Relaxed structures from a DFT study of Cl on O's site in amorphous In-Ga-Zn oxide (In:Ga:Zn = 4:1:1)

They can include metastable forms and reference structures, such as a clean host or a free molecule. Learned potentials proposed many of the starting structures, and made any amorphous part.

A periodic cell (ClGa12In48O101Zn12, charge +1), relaxed in r2SCAN:
174
Lattice="13.1759 0 0 0 13.1759 0 0 0 13.1759" pbc="T T T"
In 7.966 10.311 0.016
O 1.543 6.823 0.095
In 10.692 12.447 0.085
O 4.022 11.347 0.234
O 2.542 1.53 0.339
O 9.152 5.731 0.504
O 6.258 8.793 0.486
In 7.574 7.095 0.566
O 5.071 0.722 0.749
O 11.776 1.063 0.784
O 8.95 8.78 0.95
O 11.793 10.928 0.948
O 1.233 12.482 0.913
O 12.103 5.182 0.984
O 6.539 11.425 1.078
O 7.892 1.162 1.165
O 0.95 3.319 1.344
Ga 0.428 10.91 1.346
O 12.715 8.018 1.434
In 10.9 9.009 1.351
O 9.213 11.87 1.393
O 4.312 3.343 1.533
O 3.195 9.229 1.519
In 3.243 12.858 1.496
O 3.756 6.33 1.636
In 5.108 9.998 1.851
In 6.062 2.199 1.958
Ga 2.58 2.677 1.955
In 2.117 7.632 2.045
In 12.248 2.975 2.078
Zn 7.401 12.66 2.204
O 10.299 3.409 2.26
Zn 9.118 1.975 2.439
Ga 12.339 6.429 2.351
In 9.174 5.141 2.555
O 7.397 6.387 2.634
O 7.631 3.378 2.774
O 10.578 6.853 2.894
O 2.893 1.117 3.044
In 4.312 4.966 3.015
O 0.856 6.506 3.145
O 0.913 10.566 3.092
O 4.112 11.618 3.126
In 10.002 11.691 3.328
O 10.914 9.793 3.385
O 2.503 3.802 3.535
O 6.321 0.771 3.573
O 12.932 1.796 3.64
O 5.712 8.883 3.648
O 9.794 0.71 3.754
O 7.979 11.614 3.918
Ga 7.049 7.569 3.959
Zn 2.648 10.654 4.052
Cl 12.179 4.737 4.242
Ga 11.645 0.837 4.505
O 5.313 4.064 4.54
In 10.282 8.129 4.535
O 8.333 8.784 4.463
O 11.691 12.185 4.489
In 12.669 10.319 4.566
In 1.908 2.017 4.69
In 1.622 5.363 4.673
In 4.589 13.071 4.652
In 7.254 3.548 4.804
O 3.665 6.208 4.758
O 2.504 8.864 4.782
O 9.057 4.739 4.911
Zn 4.282 8.14 4.927
In 7.914 0.252 5.061
In 6.933 10.265 5.206
O 12.275 8.293 5.296
O 3.791 1.522 5.704
Zn 10.473 3.7 5.705
O 6.715 6.834 5.672
O 3.157 11.702 5.791
O 6.21 12.286 5.906
O 0.668 0.876 5.973
O 11.179 1.899 6.022
O 8.032 2.066 6.037
O 1.405 3.655 6.021
O 5.234 9.419 6.227
In 4.855 5.196 6.329
O 1.103 6.432 6.434
O 0.426 10.614 6.433
O 9.998 7.182 6.485
O 9.211 12.648 6.503
In 1.51 8.595 6.566
In 8.348 5.76 6.706
In 12.198 6.772 6.75
O 6.736 4.37 6.856
In 1.59 12.508 6.922
O 11.91 4.362 6.992
In 13.119 2.541 7.068
O 7.874 9.685 7.208
O 10.403 10.013 7.202
Zn 3.997 10.533 7.244
Ga 3.926 1.992 7.483
In 6.251 8.096 7.527
Zn 1.83 4.87 7.551
O 4.573 6.843 7.551
In 10.294 0.874 7.657
O 3.74 3.857 7.748
Ga 9.357 8.529 7.685
Ga 9.062 11.275 7.713
Zn 12.188 10.057 7.79
Zn 6.089 12.728 7.795
In 7.431 2.754 7.953
O 9.285 4.283 7.993
O 5.691 1.471 8.189
O 0.074 8.424 8.155
O 2.771 9.182 8.211
O 2.76 0.805 8.262
O 7.991 7.102 8.362
O 12.269 1.206 8.55
Ga 11.02 4.683 8.578
O 11.629 6.38 8.725
O 4.685 11.677 8.678
O 1.078 11.903 8.834
O 1.143 3.493 8.947
O 7.631 11.874 8.9
O 10.359 12.26 8.902
O 8.907 1.594 9.062
O 2.046 6.098 9.155
In 3.716 7.521 9.356
O 9.779 8.535 9.526
O 5.603 8.754 9.462
In 1.231 9.9 9.634
Zn 6.126 10.689 9.609
In 0.166 6.773 9.8
In 12.39 12.621 9.845
O 11.245 3.471 9.909
O 12.277 10.513 9.907
In 2.995 12.668 9.872
O 7.132 3.476 9.982
In 3.019 4.289 9.955
Ga 8.704 7.127 10.131
Zn 5.757 1.525 10.179
In 13.074 2.448 10.189
In 9.186 3.51 10.28
O 4.452 5.804 10.444
In 8.923 12.871 10.379
O 4.534 3.03 10.694
O 9.541 5.606 10.714
O 2.639 10.869 10.814
O 0.839 8.32 10.945
O 0.668 0.564 10.959
In 10.743 9.625 10.97
O 4.439 0.375 11.148
In 6.001 4.599 11.299
O 10.851 0.275 11.391
O 7.244 0.528 11.435
O 12.665 5.807 11.534
O 6.457 10.643 11.528
O 7.868 7.85 11.566
O 3.78 8.169 11.635
In 5.873 8.452 11.589
O 9.486 11.095 11.804
O 2.607 4.431 12.092
O 9.284 2.707 12.187
O 12.845 2.865 12.206
Zn 11.042 2.092 12.421
O 11.379 8.194 12.355
In 10.793 5.975 12.466
In 5.613 12.361 12.484
In 4.217 2.235 12.588
In 2.866 9.846 12.594
Ga 7.731 1.877 12.653
O 5.891 6.171 12.652
In 3.664 6.256 12.683
Ga 0.18 8.077 12.718
O 6.303 3.023 12.813
In 0.69 4.75 12.941
In 0.586 1.01 13.04
O 0.894 9.762 13.155

A periodic cell (ClGa12In48O101Zn12, charge +1), relaxed in HSE06:
174
Lattice="13.1759 0 0 0 13.1759 0 0 0 13.1759" pbc="T T T"
O 0.929 9.743 0.012
O 1.534 6.831 0.092
In 10.688 12.455 0.088
O 2.54 1.538 0.32
O 4.02 11.338 0.253
O 9.168 5.755 0.509
O 6.265 8.779 0.483
In 7.578 7.092 0.557
O 5.065 0.698 0.757
O 11.774 1.074 0.765
O 8.963 8.784 0.922
O 11.814 10.938 0.898
O 1.236 12.498 0.898
O 12.103 5.187 0.983
O 6.55 11.401 1.073
O 7.878 1.169 1.165
O 0.927 3.298 1.33
In 10.902 9.051 1.316
Ga 0.438 10.927 1.335
O 12.671 8.014 1.411
O 9.228 11.87 1.396
O 3.228 9.19 1.522
In 3.234 12.858 1.504
O 4.311 3.312 1.565
O 3.745 6.277 1.627
Ga 2.561 2.67 1.944
In 5.117 9.984 1.853
In 6.054 2.178 1.972
In 2.138 7.596 2.011
In 12.238 2.962 2.086
Zn 7.398 12.65 2.198
O 10.296 3.419 2.29
Ga 12.337 6.436 2.344
Zn 9.094 1.996 2.443
In 9.186 5.154 2.549
O 7.435 6.41 2.63
O 7.604 3.375 2.786
O 10.588 6.817 2.935
O 2.844 1.123 3.03
In 4.282 4.937 3.032
O 0.856 6.535 3.144
O 0.902 10.597 3.092
O 4.099 11.626 3.13
In 9.968 11.665 3.333
O 10.913 9.794 3.356
O 2.472 3.807 3.532
O 6.31 0.741 3.568
O 12.873 1.782 3.647
O 5.723 8.879 3.648
O 9.745 0.697 3.744
O 7.969 11.608 3.935
Ga 7.07 7.578 3.959
Zn 2.638 10.657 4.061
Cl 12.21 4.728 4.235
Ga 11.575 0.825 4.473
In 10.288 8.134 4.518
O 8.35 8.796 4.466
O 11.642 12.175 4.484
O 5.319 4.09 4.552
In 12.66 10.341 4.553
In 1.952 2.029 4.705
In 1.603 5.379 4.677
In 4.603 13.04 4.671
In 7.252 3.57 4.809
O 3.65 6.19 4.768
O 2.528 8.886 4.834
O 9.055 4.734 4.926
Zn 4.292 8.125 4.93
In 7.902 0.251 5.063
In 6.95 10.255 5.226
O 12.253 8.34 5.295
O 3.819 1.507 5.699
Zn 10.505 3.704 5.661
O 6.752 6.849 5.672
O 3.168 11.701 5.811
O 6.215 12.274 5.914
O 0.73 0.886 5.978
O 11.153 1.869 6.007
O 7.969 2.064 6.029
O 1.399 3.658 6.022
O 5.263 9.402 6.232
In 4.845 5.175 6.343
O 1.076 6.449 6.429
O 0.427 10.636 6.415
O 10.01 7.203 6.488
O 9.188 12.672 6.524
In 1.515 8.613 6.583
In 8.363 5.767 6.709
In 12.2 6.86 6.774
O 6.744 4.388 6.861
In 1.608 12.51 6.932
In 13.096 2.516 7.018
O 11.906 4.303 6.985
O 7.88 9.695 7.214
O 10.4 10.033 7.238
Zn 4.013 10.51 7.236
Ga 3.946 1.98 7.483
O 4.59 6.833 7.542
In 6.264 8.078 7.525
Zn 1.795 4.858 7.561
In 10.285 0.891 7.665
O 3.743 3.838 7.738
Ga 9.356 8.542 7.689
Ga 9.069 11.293 7.722
Zn 12.201 10.098 7.78
Zn 6.117 12.727 7.806
In 7.429 2.771 7.951
O 9.273 4.319 8.026
O 0.064 8.443 8.142
O 5.708 1.471 8.2
O 2.767 9.172 8.229
O 2.815 0.764 8.264
O 8.004 7.114 8.359
O 12.273 1.218 8.529
Ga 11.031 4.664 8.554
O 11.683 6.342 8.71
O 4.725 11.642 8.674
O 1.097 11.902 8.836
O 7.654 11.868 8.92
O 10.366 12.295 8.907
O 8.9 1.618 9.05
O 1.176 3.494 8.989
O 2.045 6.107 9.15
In 3.729 7.499 9.339
O 9.793 8.529 9.529
O 5.609 8.725 9.462
In 1.234 9.914 9.647
Zn 6.165 10.655 9.612
In 0.181 6.774 9.815
In 3.082 12.612 9.839
In 12.389 12.636 9.835
O 11.231 3.468 9.9
O 12.28 10.539 9.904
O 7.124 3.487 9.988
In 3.003 4.287 9.97
Ga 8.711 7.132 10.131
Zn 5.772 1.541 10.191
In 13.062 2.461 10.174
In 9.177 3.544 10.28
O 4.444 5.789 10.432
In 8.929 12.888 10.384
O 4.508 3.022 10.72
O 9.55 5.623 10.731
O 2.642 10.868 10.827
O 0.814 8.341 10.938
O 0.583 0.585 10.97
In 10.749 9.642 10.952
O 4.467 0.35 11.145
In 5.974 4.584 11.302
O 10.809 0.271 11.405
O 7.257 0.523 11.443
O 12.664 5.842 11.549
O 6.444 10.626 11.539
O 7.849 7.837 11.554
O 3.783 8.159 11.644
In 5.867 8.43 11.592
O 9.483 11.081 11.801
O 2.577 4.477 12.082
O 9.271 2.716 12.171
O 12.838 2.885 12.187
O 11.379 8.222 12.333
Zn 11.037 2.096 12.395
In 10.798 6.008 12.47
In 5.61 12.339 12.497
In 4.234 2.187 12.593
O 5.885 6.159 12.639
In 2.883 9.837 12.603
Ga 7.73 1.879 12.652
In 3.658 6.248 12.678
Ga 0.175 8.084 12.717
O 6.286 3.004 12.803
In 0.67 4.749 12.937
In 0.579 1.032 13.034
In 7.963 10.294 13.171

A periodic cell (Ga12In48O102Zn12), relaxed in r2SCAN:
174
Lattice="13.1759 0 0 0 13.1759 0 0 0 13.1759" pbc="T T T"
In 7.99 10.305 0.01
O 1.587 6.761 0.126
In 10.698 12.475 0.079
O 0.924 9.573 0.164
O 4.04 11.35 0.22
O 2.591 1.482 0.323
O 6.269 8.817 0.499
O 9.151 5.727 0.624
In 7.57 7.115 0.606
O 5.124 0.738 0.748
O 11.73 1.066 0.772
O 11.815 10.92 0.886
O 1.232 12.478 0.87
O 8.94 8.79 1.025
O 12.088 5.056 1.071
O 6.57 11.45 1.069
O 7.988 1.233 1.16
O 0.937 3.137 1.267
O 12.518 7.747 1.341
In 10.919 9.02 1.317
Ga 0.434 10.915 1.339
O 9.229 11.863 1.389
O 3.265 9.237 1.544
In 3.251 12.85 1.471
O 4.314 3.35 1.552
O 3.802 6.321 1.637
Ga 2.604 2.643 1.946
In 5.149 10.031 1.87
In 6.094 2.241 1.951
In 2.17 7.639 2.018
Zn 7.442 12.704 2.171
In 12.355 3.258 2.358
Zn 9.179 2.033 2.472
Ga 12.321 6.287 2.562
In 9.113 5.186 2.673
O 7.341 6.431 2.663
O 7.65 3.412 2.787
O 10.369 3.447 2.913
O 2.923 1.099 3.049
In 4.247 4.971 3.077
O 10.564 6.756 3.088
O 0.926 10.596 3.096
O 4.125 11.637 3.121
O 0.873 6.718 3.216
In 9.985 11.665 3.335
O 10.943 9.788 3.361
O 6.338 0.784 3.541
O 2.423 3.801 3.495
O 9.779 0.674 3.737
O 12.963 1.79 3.68
O 5.71 8.924 3.682
O 12.483 4.807 3.916
O 7.96 11.616 3.912
Ga 7.038 7.606 3.998
Zn 2.666 10.678 4.06
Ga 11.616 0.838 4.479
O 5.329 4.059 4.547
O 8.328 8.822 4.499
O 11.688 12.184 4.474
In 1.342 5.293 4.618
In 10.275 8.176 4.569
In 12.692 10.343 4.574
In 4.595 13.104 4.633
In 1.921 2.001 4.691
In 7.288 3.58 4.838
O 3.635 6.203 4.783
O 2.534 8.928 4.847
O 9.055 4.832 4.932
Zn 4.271 8.117 4.944
In 7.904 0.264 5.041
Zn 10.903 4.005 4.972
In 6.91 10.29 5.23
O 12.273 8.347 5.325
O 3.805 1.546 5.709
O 6.716 6.866 5.706
O 3.176 11.736 5.798
O 11.183 1.968 5.94
O 6.198 12.308 5.906
O 0.704 0.862 5.978
O 1.381 3.641 6.016
O 7.953 2.049 6.059
In 4.84 5.212 6.324
O 5.23 9.417 6.257
O 1.087 6.432 6.427
O 9.997 7.234 6.524
O 0.434 10.637 6.458
O 9.219 12.673 6.473
In 1.509 8.588 6.585
O 11.872 4.498 6.704
In 8.373 5.782 6.728
In 12.192 6.829 6.768
O 6.736 4.405 6.872
In 13.047 2.547 6.958
In 1.614 12.52 6.952
O 7.86 9.726 7.242
O 10.394 10.049 7.202
Zn 3.989 10.538 7.244
Ga 3.933 2.009 7.494
Zn 1.83 4.892 7.532
In 10.281 0.952 7.582
O 4.57 6.84 7.59
In 6.246 8.096 7.554
Ga 9.338 8.572 7.704
Ga 9.07 11.327 7.71
O 3.731 3.872 7.751
Zn 12.183 10.09 7.784
Zn 6.077 12.757 7.795
In 7.438 2.793 7.974
O 9.224 4.37 8.105
O 5.696 1.497 8.205
O 0.049 8.435 8.169
O 2.755 9.198 8.24
O 2.79 0.813 8.289
Ga 11.035 4.624 8.344
O 7.993 7.132 8.404
O 12.278 1.234 8.486
O 11.671 6.289 8.719
O 4.69 11.676 8.687
O 1.152 3.544 8.94
O 1.101 11.935 8.867
O 7.634 11.925 8.898
O 10.364 12.323 8.867
O 8.936 1.646 9.041
O 2.034 6.126 9.178
In 3.705 7.534 9.383
O 9.822 8.547 9.521
O 5.597 8.767 9.486
Zn 6.155 10.7 9.606
In 1.214 9.921 9.653
O 11.286 3.508 9.754
In 0.148 6.789 9.817
In 12.38 12.674 9.836
O 12.272 10.562 9.886
In 3.02 12.659 9.892
O 7.17 3.486 10.021
In 3.007 4.29 9.958
In 13.081 2.465 10.144
Zn 5.785 1.545 10.189
Ga 8.735 7.171 10.171
In 9.249 3.625 10.266
In 8.941 12.95 10.351
O 4.431 5.803 10.478
O 4.554 3.047 10.7
O 9.531 5.673 10.857
O 2.591 10.886 10.874
O 0.618 0.616 10.997
O 0.812 8.348 10.969
In 10.736 9.691 10.955
O 4.468 0.38 11.146
In 6.019 4.618 11.297
O 10.834 0.316 11.367
O 7.268 0.583 11.44
O 6.469 10.658 11.526
O 7.901 7.934 11.597
In 5.877 8.465 11.608
O 12.686 6.027 11.709
O 3.778 8.172 11.655
O 9.476 11.143 11.799
O 12.809 2.951 12.139
O 2.589 4.397 12.097
O 9.317 2.794 12.175
O 11.296 8.27 12.336
Zn 11.052 2.12 12.438
In 5.639 12.372 12.485
Ga 7.773 1.939 12.641
In 4.246 2.24 12.589
In 10.775 6.055 12.591
O 5.924 6.209 12.63
In 2.847 9.832 12.634
In 3.67 6.232 12.685
Ga 0.135 7.931 12.721
O 6.325 3.061 12.84
In 0.673 4.719 12.968
In 0.56 1.115 13.113
